Relaxed structures from a DFT study of the etch step *Ga + *OH + HF(g) → *Ga-F + H2O(g) (HF turning OH into H2O) on hydroxylated β-Ga2O3(010), with 5.8 terminal OH and 5.8 bridging OH per nm²

They can include metastable forms, forms that only their symmetry keeps from distorting, and reference structures, such as a clean host or a free molecule. Many lattices were held, and may come from another functional. Learned potentials proposed many of the starting structures, and made any amorphous part.

A slab (1 F, 48 Ga, 33 H and 88 O atoms), relaxed in r2SCAN+rVV10 with the first 64 atoms held:
170
Lattice="11.595 0 0 -2.9132 11.8541 0 0 0 25" pbc="T T F"
H 0.086 2.013 6
H 5.876 2.017 6.003
H 3.481 5.823 6.08
H 9.279 5.826 6.08
H 0.776 6.104 6.14
H 6.575 6.106 6.142
H 3.143 9.469 6.338
H 8.938 9.467 6.337
O 2.661 6.245 6.365
O 8.458 6.245 6.366
O -0.102 5.953 6.536
O 5.697 5.956 6.538
O 2.764 10.25 6.752
O 8.56 10.249 6.75
O -0.211 1.915 6.909
O 5.583 1.913 6.912
H -0.789 7.461 7.335
H 5.008 7.463 7.335
H 4.661 0.448 7.402
H 10.461 0.448 7.402
H -1.98 11.414 7.382
H 3.818 11.414 7.382
H 4.384 3.201 7.571
H 10.173 3.206 7.567
Ga 0.117 4.928 8.009
Ga 5.914 4.929 8.009
Ga 2.827 6.977 7.999
Ga 8.624 6.977 8
O 1.466 0.061 8.066
O 7.263 0.061 8.067
O -1.32 7.886 8.054
O 4.477 7.888 8.054
O 1.3 11.826 8.139
O 7.098 11.827 8.137
O 1.547 3.789 8.156
O 7.344 3.789 8.156
O 4.306 3.982 8.152
O 10.102 3.982 8.155
O 1.374 8.075 8.207
O 7.172 8.075 8.207
Ga 1.709 9.922 8.244
Ga 7.506 9.922 8.243
Ga 1.116 1.959 8.26
Ga 6.912 1.959 8.261
Ga 2.921 4.041 9.534
Ga 8.717 4.042 9.535
Ga 4.236 1.048 9.645
Ga 10.034 1.049 9.644
O 2.686 2.036 9.598
O 8.483 2.036 9.598
O 0.06 5.902 9.586
O 5.857 5.903 9.587
O 2.857 5.961 9.554
O 8.654 5.961 9.555
Ga -0.029 7.827 9.558
Ga 5.768 7.827 9.558
O 0.17 9.835 9.603
O 5.967 9.835 9.604
Ga -1.381 10.825 9.586
Ga 4.416 10.825 9.586
O 2.834 9.941 9.747
O 8.632 9.941 9.747
O 0.026 1.931 9.768
O 5.823 1.93 9.769
O -1.291 7.9 11.045
O 1.55 3.851 11.135
O 7.338 3.856 11.138
O 4.147 3.98 11.081
O 9.944 3.975 11.059
Ga -0.031 4.835 11.077
Ga 5.755 4.852 11.093
Ga 2.902 7.002 11.075
Ga 8.703 7.013 11.067
O 4.513 7.884 11.054
O 1.328 8.009 11.135
O 4.287 0.043 11.193
O 10.067 0.051 11.2
Ga 1.332 1.88 11.224
Ga 7.117 1.879 11.225
O 7.126 8.012 11.151
Ga 1.553 9.986 11.217
Ga 7.35 9.995 11.224
O -1.4 11.817 11.159
O 4.389 11.822 11.159
Ga 2.991 4.045 12.625
Ga 8.767 4.055 12.572
O 0.03 5.9 12.584
O 5.828 5.886 12.626
O 2.816 5.969 12.599
O 8.599 5.971 12.588
Ga -0.112 7.817 12.571
Ga 5.683 7.815 12.585
Ga 4.353 1.053 12.745
O 2.781 2.053 12.654
O 8.565 2.067 12.666
O 0.106 9.801 12.654
O 5.907 9.804 12.666
O 2.724 9.901 12.747
Ga -1.47 10.805 12.713
Ga 4.325 10.797 12.703
Ga 10.153 1.068 12.75
O 0.176 1.927 12.755
O 5.95 1.967 12.762
O 8.507 9.936 12.765
O 10.047 4.031 14.033
O -1.416 7.864 14.023
O 4.405 7.859 14.047
O 1.61 3.909 14.134
Ga 0.058 4.883 14.111
Ga 2.806 6.977 14.135
Ga 8.597 6.984 14.115
Ga 7.229 1.9 14.239
O 7.415 3.928 14.199
O 4.19 4.047 14.174
Ga 5.802 4.849 14.155
O 1.234 7.947 14.158
O 7.044 7.973 14.203
Ga 1.458 9.944 14.243
O 4.389 11.826 14.238
O 4.325 0.013 14.266
O 10.105 0.07 14.301
Ga 1.451 1.872 14.251
Ga 7.257 9.993 14.269
O -1.406 11.805 14.268
Ga -0.315 7.843 15.549
O 2.867 2.114 15.561
O 8.593 2.15 15.633
Ga 8.976 3.997 15.555
O 0.081 5.96 15.626
Ga 5.499 7.878 15.56
O 0.064 9.68 15.627
O 5.85 9.731 15.636
O 0.104 2.026 15.67
O 5.929 1.995 15.736
Ga 2.906 4.026 15.682
O 5.956 5.92 15.723
O 8.541 5.947 15.711
O 2.902 5.994 15.691
Ga 4.298 1.047 15.826
O 2.769 9.865 15.769
O 8.551 9.922 15.795
Ga -1.371 10.817 15.839
Ga 4.394 10.837 15.804
Ga 10.087 1.105 15.865
H 6.928 5.909 15.935
H 0.399 2.642 16.376
H -0.251 5.442 16.398
H 3.405 6.514 16.38
H 9.135 6.478 16.368
H 6.49 1.71 16.483
H 2.214 10.299 16.465
H 8.018 10.373 16.499
H 4.958 4.915 16.934
F 1.607 3.964 16.999
O 10.16 4.102 16.975
O -1.477 7.52 16.989
O 4.503 7.549 17.098
O 4.351 4.177 17.175
O 10.252 0.023 17.313
H -1.926 8.311 17.309
O 1.577 11.832 17.29
O 4.424 11.811 17.339
H 4.07 8.338 17.442
O -1.168 11.547 17.475
H 0.688 11.706 17.678
H 6.467 11.761 17.725
H 0.96 0.17 17.77
H 9.798 4.303 17.842
H 3.549 11.771 17.76
H 3.844 4.455 17.951

A slab (1 F, 48 Ga, 33 H and 88 O atoms), relaxed in r2SCAN+rVV10 with the first 64 atoms held:
170
Lattice="11.595 0 0 -2.9132 11.8541 0 0 0 25" pbc="T T F"
H 0.086 2.013 6
H 5.876 2.017 6.003
H 3.481 5.823 6.08
H 9.279 5.826 6.08
H 0.776 6.104 6.14
H 6.575 6.106 6.142
H 3.143 9.469 6.338
H 8.938 9.467 6.337
O 2.661 6.245 6.365
O 8.458 6.245 6.366
O -0.102 5.953 6.536
O 5.697 5.956 6.538
O 2.764 10.25 6.752
O 8.56 10.249 6.75
O -0.211 1.915 6.909
O 5.583 1.913 6.912
H -0.789 7.461 7.335
H 5.008 7.463 7.335
H 4.661 0.448 7.402
H 10.461 0.448 7.402
H -1.98 11.414 7.382
H 3.818 11.414 7.382
H 4.384 3.201 7.571
H 10.173 3.206 7.567
Ga 0.117 4.928 8.009
Ga 5.914 4.929 8.009
Ga 2.827 6.977 7.999
Ga 8.624 6.977 8
O 1.466 0.061 8.066
O 7.263 0.061 8.067
O -1.32 7.886 8.054
O 4.477 7.888 8.054
O 1.3 11.826 8.139
O 7.098 11.827 8.137
O 1.547 3.789 8.156
O 7.344 3.789 8.156
O 4.306 3.982 8.152
O 10.102 3.982 8.155
O 1.374 8.075 8.207
O 7.172 8.075 8.207
Ga 1.709 9.922 8.244
Ga 7.506 9.922 8.243
Ga 1.116 1.959 8.26
Ga 6.912 1.959 8.261
Ga 2.921 4.041 9.534
Ga 8.717 4.042 9.535
Ga 4.236 1.048 9.645
Ga 10.034 1.049 9.644
O 2.686 2.036 9.598
O 8.483 2.036 9.598
O 0.06 5.902 9.586
O 5.857 5.903 9.587
O 2.857 5.961 9.554
O 8.654 5.961 9.555
Ga -0.029 7.827 9.558
Ga 5.768 7.827 9.558
O 0.17 9.835 9.603
O 5.967 9.835 9.604
Ga -1.381 10.825 9.586
Ga 4.416 10.825 9.586
O 2.834 9.941 9.747
O 8.632 9.941 9.747
O 0.026 1.931 9.768
O 5.823 1.93 9.769
O -1.291 7.887 11.049
O 1.547 3.852 11.135
O 7.338 3.852 11.14
O 4.148 3.977 11.056
O 9.946 3.969 11.055
Ga -0.038 4.837 11.076
Ga 5.758 4.845 11.083
Ga 2.897 6.995 11.085
Ga 8.695 7.007 11.078
O 4.502 7.886 11.056
O 1.329 8.01 11.144
O 7.122 8.012 11.148
O 4.281 0.046 11.197
O 10.07 0.048 11.193
Ga 1.333 1.87 11.224
Ga 7.12 1.874 11.229
Ga 1.558 9.989 11.221
Ga 7.346 9.99 11.216
O -1.4 11.812 11.162
O 4.397 11.817 11.164
Ga 2.978 4.039 12.578
Ga 8.778 4.043 12.576
O 0.054 5.898 12.584
O 5.844 5.91 12.593
O 2.834 5.968 12.621
O 8.615 5.959 12.6
Ga -0.117 7.816 12.579
Ga 5.663 7.824 12.59
Ga 10.149 1.079 12.733
O 0.172 1.934 12.746
O 2.773 2.049 12.664
O 8.564 2.066 12.674
O 0.103 9.799 12.662
O 5.895 9.797 12.657
Ga -1.47 10.809 12.72
Ga 4.324 10.817 12.724
Ga 4.353 1.058 12.753
O 5.965 1.934 12.759
O 2.72 9.921 12.758
O 8.512 9.929 12.751
O 4.292 3.985 14.013
O 10.085 4.01 14.024
O -1.407 7.853 14.037
Ga 0.091 4.886 14.111
Ga 5.866 4.898 14.119
O 4.409 7.852 14.108
O 1.636 3.882 14.167
O 7.432 3.922 14.194
Ga 8.618 6.942 14.155
Ga 2.815 6.967 14.174
O 1.245 7.938 14.181
O 7.063 7.938 14.191
Ga 1.45 9.95 14.249
Ga 7.264 9.981 14.238
O 4.278 0.024 14.281
O 10.071 0.051 14.258
Ga 1.409 1.887 14.268
Ga 7.199 1.909 14.279
O -1.434 11.82 14.277
O 4.352 11.838 14.279
Ga 3.223 3.957 15.541
Ga 9.006 4.001 15.548
O 0.098 5.945 15.643
Ga -0.299 7.845 15.561
Ga 5.616 7.861 15.562
O 0.054 9.691 15.619
O 5.866 9.738 15.558
O 0.022 1.972 15.665
O 5.809 1.978 15.671
O 2.78 2.136 15.655
O 8.565 2.168 15.67
O 2.822 5.834 15.652
O 5.835 5.943 15.661
O 8.633 5.893 15.713
O 2.759 9.832 15.741
Ga 10.005 1.029 15.837
O 8.542 9.902 15.77
Ga -1.395 10.803 15.838
Ga 4.386 10.791 15.812
Ga 4.213 1.001 15.868
H -0.028 2.747 16.256
H 5.82 2.697 16.326
H 5.356 5.405 16.353
H -0.366 5.45 16.366
H 9.172 6.415 16.392
H 2.231 10.21 16.485
H 8.003 10.34 16.477
H 2.903 6.201 16.581
O 4.502 4.047 16.933
O 10.339 4.048 16.899
O -1.39 7.51 17.036
O 1.57 11.806 17.318
O 7.309 11.837 17.3
O 5.096 7.871 17.383
H -1.782 8.288 17.444
O 4.557 11.413 17.5
O -1.206 11.557 17.464
H 0.895 0.142 17.75
H 5.062 8.768 17.742
H 0.703 11.654 17.738
H 6.431 11.677 17.693
H 10.043 4.059 17.814
H 4.156 4.406 17.76
H 4.134 7.186 17.785
H 3.721 11.779 17.822
F 3.282 6.538 18.019

A slab (1 F, 48 Ga, 33 H and 88 O atoms), relaxed in r2SCAN+rVV10 with the first 64 atoms held:
170
Lattice="11.595 0 0 -2.9132 11.8541 0 0 0 25" pbc="T T F"
H 0.086 2.013 6
H 5.876 2.017 6.003
H 3.481 5.823 6.08
H 9.279 5.826 6.08
H 0.776 6.104 6.14
H 6.575 6.106 6.142
H 3.143 9.469 6.338
H 8.938 9.467 6.337
O 2.661 6.245 6.365
O 8.458 6.245 6.366
O -0.102 5.953 6.536
O 5.697 5.956 6.538
O 2.764 10.25 6.752
O 8.56 10.249 6.75
O -0.211 1.915 6.909
O 5.583 1.913 6.912
H -0.789 7.461 7.335
H 5.008 7.463 7.335
H 4.661 0.448 7.402
H 10.461 0.448 7.402
H -1.98 11.414 7.382
H 3.818 11.414 7.382
H 4.384 3.201 7.571
H 10.173 3.206 7.567
Ga 0.117 4.928 8.009
Ga 5.914 4.929 8.009
Ga 2.827 6.977 7.999
Ga 8.624 6.977 8
O 1.466 0.061 8.066
O 7.263 0.061 8.067
O -1.32 7.886 8.054
O 4.477 7.888 8.054
O 1.3 11.826 8.139
O 7.098 11.827 8.137
O 1.547 3.789 8.156
O 7.344 3.789 8.156
O 4.306 3.982 8.152
O 10.102 3.982 8.155
O 1.374 8.075 8.207
O 7.172 8.075 8.207
Ga 1.709 9.922 8.244
Ga 7.506 9.922 8.243
Ga 1.116 1.959 8.26
Ga 6.912 1.959 8.261
Ga 2.921 4.041 9.534
Ga 8.717 4.042 9.535
Ga 4.236 1.048 9.645
Ga 10.034 1.049 9.644
O 2.686 2.036 9.598
O 8.483 2.036 9.598
O 0.06 5.902 9.586
O 5.857 5.903 9.587
O 2.857 5.961 9.554
O 8.654 5.961 9.555
Ga -0.029 7.827 9.558
Ga 5.768 7.827 9.558
O 0.17 9.835 9.603
O 5.967 9.835 9.604
Ga -1.381 10.825 9.586
Ga 4.416 10.825 9.586
O 2.834 9.941 9.747
O 8.632 9.941 9.747
O 0.026 1.931 9.768
O 5.823 1.93 9.769
O -1.286 7.891 11.048
O 4.511 7.882 11.049
O 1.549 3.851 11.142
O 7.339 3.856 11.138
O 4.152 3.973 11.073
O 9.944 3.978 11.061
Ga -0.034 4.839 11.084
Ga 5.76 4.852 11.094
Ga 2.905 6.998 11.077
Ga 8.703 7.011 11.069
O 1.335 8.007 11.141
O 7.125 8.01 11.144
O 4.281 0.046 11.196
O 10.07 0.05 11.193
Ga 1.329 1.877 11.221
Ga 7.115 1.881 11.229
Ga 1.558 9.987 11.223
Ga 7.348 9.993 11.222
O -1.4 11.817 11.16
O 4.389 11.824 11.161
Ga 2.995 4.037 12.604
Ga 8.768 4.057 12.581
O 0.05 5.896 12.597
O 5.822 5.887 12.624
O 2.823 5.953 12.598
O 8.598 5.972 12.591
Ga -0.108 7.814 12.577
Ga 5.687 7.818 12.578
Ga 4.352 1.053 12.749
Ga 10.144 1.075 12.732
O 2.775 2.061 12.664
O 8.561 2.073 12.671
O 0.11 9.795 12.655
O 5.902 9.807 12.653
Ga -1.468 10.793 12.708
Ga 4.328 10.811 12.715
O 0.168 1.939 12.752
O 5.947 1.966 12.765
O 2.721 9.92 12.759
O 8.512 9.924 12.754
O 10.054 4.037 14.032
O -1.407 7.847 14.026
O 4.395 7.87 14.02
Ga 0.053 4.904 14.143
Ga 2.81 6.971 14.128
Ga 8.596 6.98 14.126
Ga 1.423 1.86 14.248
O 1.611 3.916 14.193
O 7.42 3.93 14.205
O 4.238 4.013 14.15
Ga 5.83 4.884 14.174
O 1.243 7.941 14.172
O 7.049 7.982 14.182
O 4.308 0.02 14.273
O 10.076 0.044 14.256
Ga 7.212 1.927 14.258
Ga 1.457 9.946 14.256
Ga 7.259 9.974 14.259
O -1.413 11.798 14.258
O 4.377 11.849 14.251
O 0.055 1.992 15.649
O 2.825 2.111 15.571
Ga 2.995 4.021 15.593
Ga 9.012 4 15.585
Ga -0.316 7.837 15.562
Ga 5.469 7.882 15.552
O 0.056 9.679 15.62
O 5.838 9.727 15.62
O 8.601 2.165 15.652
O 0.095 5.946 15.688
O 8.548 5.935 15.707
O 2.939 5.957 15.671
O 5.944 5.977 15.702
Ga 4.27 1.038 15.84
Ga 10.048 1.039 15.826
O 5.887 2.028 15.754
O 2.76 9.886 15.79
O 8.541 9.94 15.797
Ga -1.379 10.817 15.838
Ga 4.394 10.845 15.814
H 6.894 5.929 15.973
H -0.436 5.451 16.392
H 3.474 6.505 16.351
H 9.112 6.462 16.386
H 6.446 1.738 16.502
H 0.455 2.231 16.527
H 2.21 10.359 16.473
H 8.004 10.389 16.504
O 10.114 4.355 17.027
O -1.492 7.542 16.982
O 4.348 7.601 17.017
H 3.782 8.366 17.177
H -1.932 8.332 17.315
O 1.594 11.815 17.287
O 4.43 11.849 17.327
O 7.298 11.841 17.287
O -1.094 11.573 17.448
H 10.553 3.636 17.496
O 2.867 3.929 17.471
H 1.192 0.391 17.741
H 0.698 11.668 17.663
H 6.431 11.75 17.716
H 1.835 3.241 17.795
H 3.575 11.782 17.781
H 2.847 4.791 17.902
F 0.926 2.676 17.962

A slab (1 F, 48 Ga, 33 H and 88 O atoms), relaxed in r2SCAN+rVV10 with the first 64 atoms held:
170
Lattice="11.595 0 0 -2.9132 11.8541 0 0 0 25" pbc="T T F"
H 0.086 2.013 6
H 5.876 2.017 6.003
H 3.481 5.823 6.08
H 9.279 5.826 6.08
H 0.776 6.104 6.14
H 6.575 6.106 6.142
H 3.143 9.469 6.338
H 8.938 9.467 6.337
O 2.661 6.245 6.365
O 8.458 6.245 6.366
O -0.102 5.953 6.536
O 5.697 5.956 6.538
O 2.764 10.25 6.752
O 8.56 10.249 6.75
O -0.211 1.915 6.909
O 5.583 1.913 6.912
H -0.789 7.461 7.335
H 5.008 7.463 7.335
H 4.661 0.448 7.402
H 10.461 0.448 7.402
H -1.98 11.414 7.382
H 3.818 11.414 7.382
H 4.384 3.201 7.571
H 10.173 3.206 7.567
Ga 0.117 4.928 8.009
Ga 5.914 4.929 8.009
Ga 2.827 6.977 7.999
Ga 8.624 6.977 8
O 1.466 0.061 8.066
O 7.263 0.061 8.067
O -1.32 7.886 8.054
O 4.477 7.888 8.054
O 1.3 11.826 8.139
O 7.098 11.827 8.137
O 1.547 3.789 8.156
O 7.344 3.789 8.156
O 4.306 3.982 8.152
O 10.102 3.982 8.155
O 1.374 8.075 8.207
O 7.172 8.075 8.207
Ga 1.709 9.922 8.244
Ga 7.506 9.922 8.243
Ga 1.116 1.959 8.26
Ga 6.912 1.959 8.261
Ga 2.921 4.041 9.534
Ga 8.717 4.042 9.535
Ga 4.236 1.048 9.645
Ga 10.034 1.049 9.644
O 2.686 2.036 9.598
O 8.483 2.036 9.598
O 0.06 5.902 9.586
O 5.857 5.903 9.587
O 2.857 5.961 9.554
O 8.654 5.961 9.555
Ga -0.029 7.827 9.558
Ga 5.768 7.827 9.558
O 0.17 9.835 9.603
O 5.967 9.835 9.604
Ga -1.381 10.825 9.586
Ga 4.416 10.825 9.586
O 2.834 9.941 9.747
O 8.632 9.941 9.747
O 0.026 1.931 9.768
O 5.823 1.93 9.769
O -1.294 7.889 11.047
O 4.505 7.887 11.049
O 1.545 3.849 11.137
O 7.343 3.849 11.14
O 4.15 3.97 11.056
O 9.947 3.972 11.056
Ga -0.037 4.839 11.076
Ga 5.76 4.839 11.078
Ga 2.899 7.002 11.081
Ga 8.695 7.001 11.083
O 1.327 8.014 11.147
O 7.125 8.013 11.145
O 4.277 0.046 11.194
O 10.073 0.049 11.196
Ga 1.327 1.872 11.225
Ga 7.126 1.871 11.228
Ga 1.554 9.989 11.222
Ga 7.352 9.991 11.22
O -1.399 11.815 11.163
O 4.395 11.814 11.165
Ga 2.983 4.042 12.579
Ga 8.781 4.042 12.578
O 0.049 5.908 12.58
O 5.847 5.9 12.586
O 2.82 5.961 12.607
O 8.617 5.962 12.61
Ga -0.129 7.824 12.579
Ga 5.674 7.819 12.581
Ga 4.355 1.069 12.735
Ga 10.151 1.062 12.748
O 2.772 2.058 12.672
O 8.57 2.059 12.675
O 0.098 9.802 12.666
O 5.897 9.802 12.661
Ga -1.475 10.818 12.726
Ga 4.325 10.811 12.727
O 0.17 1.933 12.753
O 5.97 1.934 12.758
O 2.712 9.933 12.763
O 8.511 9.933 12.759
O 4.296 3.996 14.021
O 10.091 4.003 14.02
O -1.408 7.857 14.046
O 4.386 7.855 14.04
Ga 0.084 4.896 14.103
Ga 5.881 4.893 14.114
O 1.647 3.92 14.178
O 7.441 3.908 14.196
Ga 2.808 6.952 14.162
Ga 8.602 6.96 14.163
O 1.252 7.947 14.191
O 7.041 7.944 14.178
O 4.262 0.03 14.263
O 10.068 0.032 14.276
Ga 1.404 1.909 14.273
Ga 7.217 1.897 14.277
Ga 1.455 9.955 14.254
Ga 7.245 9.957 14.251
O -1.435 11.831 14.286
O 4.364 11.83 14.279
Ga 9.015 3.995 15.548
Ga 3.225 4.002 15.553
O 0.116 5.946 15.637
O 5.911 5.957 15.638
Ga -0.287 7.846 15.561
Ga 5.5 7.856 15.56
O 0.064 9.7 15.625
O 5.843 9.702 15.612
O 5.835 1.932 15.678
O 0.023 1.994 15.658
O 2.767 2.176 15.662
O 8.586 2.16 15.67
O 2.868 5.89 15.713
O 8.662 5.892 15.709
Ga 4.2 1.04 15.805
O 2.759 9.926 15.781
O 8.54 9.867 15.761
Ga -1.411 10.786 15.825
Ga 10.026 1.021 15.854
Ga 4.416 10.843 15.853
H -0.045 2.773 16.245
H 5.779 2.706 16.277
H -0.342 5.453 16.364
H 5.477 5.463 16.378
H 3.4 6.404 16.399
H 9.197 6.404 16.392
H 2.211 10.253 16.523
H 8.013 10.313 16.476
O 4.581 4.037 16.874
O 10.352 4.051 16.898
O -1.35 7.511 17.054
O 4.436 7.514 17.05
O 7.403 11.825 17.303
O 4.269 0.069 17.357
H -1.738 8.289 17.467
H 4.072 8.289 17.489
O -1.261 11.51 17.474
O 4.703 11.56 17.475
H 6.517 11.643 17.684
H 0.426 11.78 17.664
H 0.818 0.052 17.764
H 7.044 0.432 17.773
H 4.371 3.808 17.785
H 10.056 4.024 17.813
H 5.089 0.893 18.23
F 5.748 1.517 18.639

A slab (1 F, 48 Ga, 31 H and 87 O atoms), relaxed in r2SCAN+rVV10 with the first 64 atoms held:
167
Lattice="11.595 0 0 -2.9132 11.8541 0 0 0 25" pbc="T T F"
H 0.086 2.013 6
H 5.876 2.017 6.003
H 3.481 5.823 6.08
H 9.279 5.826 6.08
H 0.776 6.104 6.14
H 6.575 6.106 6.142
H 3.143 9.469 6.338
H 8.938 9.467 6.337
O 2.661 6.245 6.365
O 8.458 6.245 6.366
O -0.102 5.953 6.536
O 5.697 5.956 6.538
O 2.764 10.25 6.752
O 8.56 10.249 6.75
O -0.211 1.915 6.909
O 5.583 1.913 6.912
H -0.789 7.461 7.335
H 5.008 7.463 7.335
H 4.661 0.448 7.402
H 10.461 0.448 7.402
H -1.98 11.414 7.382
H 3.818 11.414 7.382
H 4.384 3.201 7.571
H 10.173 3.206 7.567
Ga 0.117 4.928 8.009
Ga 5.914 4.929 8.009
Ga 2.827 6.977 7.999
Ga 8.624 6.977 8
O 1.466 0.061 8.066
O 7.263 0.061 8.067
O -1.32 7.886 8.054
O 4.477 7.888 8.054
O 1.3 11.826 8.139
O 7.098 11.827 8.137
O 1.547 3.789 8.156
O 7.344 3.789 8.156
O 4.306 3.982 8.152
O 10.102 3.982 8.155
O 1.374 8.075 8.207
O 7.172 8.075 8.207
Ga 1.709 9.922 8.244
Ga 7.506 9.922 8.243
Ga 1.116 1.959 8.26
Ga 6.912 1.959 8.261
Ga 2.921 4.041 9.534
Ga 8.717 4.042 9.535
Ga 4.236 1.048 9.645
Ga 10.034 1.049 9.644
O 2.686 2.036 9.598
O 8.483 2.036 9.598
O 0.06 5.902 9.586
O 5.857 5.903 9.587
O 2.857 5.961 9.554
O 8.654 5.961 9.555
Ga -0.029 7.827 9.558
Ga 5.768 7.827 9.558
O 0.17 9.835 9.603
O 5.967 9.835 9.604
Ga -1.381 10.825 9.586
Ga 4.416 10.825 9.586
O 2.834 9.941 9.747
O 8.632 9.941 9.747
O 0.026 1.931 9.768
O 5.823 1.93 9.769
O -1.292 7.894 11.046
O 1.546 3.849 11.139
O 7.343 3.851 11.136
O 4.153 3.974 11.054
O 9.948 3.971 11.054
Ga -0.036 4.838 11.076
Ga 5.762 4.846 11.087
Ga 2.897 7 11.081
Ga 8.699 7.006 11.078
O 4.506 7.883 11.051
O 1.328 8.015 11.145
O 7.125 8.011 11.148
O 4.277 0.049 11.196
O 10.075 0.046 11.195
Ga 1.326 1.87 11.228
Ga 7.124 1.873 11.221
Ga 1.551 9.992 11.219
Ga 7.351 9.988 11.224
O -1.404 11.814 11.164
O 4.396 11.816 11.16
Ga 2.988 4.039 12.576
Ga 8.781 4.046 12.574
O 0.048 5.906 12.58
O 5.847 5.894 12.607
O 2.818 5.96 12.608
O 8.62 5.966 12.602
Ga -0.126 7.825 12.58
Ga 5.672 7.814 12.585
Ga 4.351 1.061 12.748
Ga 10.156 1.06 12.745
O 2.771 2.056 12.67
O 8.572 2.055 12.665
O 0.097 9.81 12.664
O 5.9 9.795 12.663
Ga -1.479 10.817 12.729
Ga 4.326 10.803 12.713
O 0.174 1.929 12.76
O 5.963 1.94 12.753
O 2.708 9.936 12.759
O 8.506 9.932 12.767
O 4.289 3.981 14.023
O 10.094 3.995 14.017
O -1.418 7.86 14.036
O 4.386 7.862 14.042
Ga 0.081 4.896 14.103
Ga 5.875 4.868 14.135
Ga 7.225 1.894 14.239
O 1.638 3.908 14.188
O 7.455 3.915 14.167
Ga 2.8 6.969 14.152
Ga 8.597 6.958 14.155
O 7.036 7.944 14.201
O 1.237 7.951 14.173
O 10.073 0.036 14.277
O 4.281 0.05 14.289
Ga 1.422 1.896 14.281
Ga 1.444 9.968 14.251
Ga 7.246 9.961 14.264
O -1.43 11.829 14.286
O 4.384 11.822 14.257
Ga 3.189 4.013 15.539
Ga 9.006 4.002 15.536
O 0.103 5.953 15.633
Ga 5.497 7.846 15.565
Ga -0.301 7.851 15.553
O 0.052 9.698 15.619
O 5.842 9.704 15.631
O 0.04 1.967 15.685
O 5.886 2.016 15.693
O 2.807 2.174 15.66
O 8.573 2.166 15.661
O 2.844 5.905 15.69
O 5.886 5.929 15.664
O 8.65 5.893 15.702
Ga 10.016 1.033 15.845
O 2.742 9.882 15.77
O 8.54 9.905 15.784
Ga -1.394 10.812 15.844
Ga 4.386 10.81 15.817
Ga 4.259 1.07 15.858
H -0.034 2.757 16.256
H -0.351 5.457 16.36
H 5.41 5.472 16.393
H 3.369 6.397 16.391
H 9.187 6.41 16.382
H 6.422 1.888 16.494
H 2.196 10.315 16.473
H 8 10.329 16.498
O 10.344 4.043 16.887
F 4.329 4.154 16.966
O -1.381 7.516 17.037
O 4.428 7.519 17.05
O 7.293 11.84 17.312
O 1.568 11.852 17.308
H -1.788 8.296 17.428
H 4.023 8.297 17.445
O 4.451 11.751 17.367
O -1.192 11.557 17.474
H 0.689 11.721 17.714
H 6.421 11.709 17.723
H 0.928 0.172 17.76
H 10.05 4.036 17.802
H 3.568 11.783 17.769
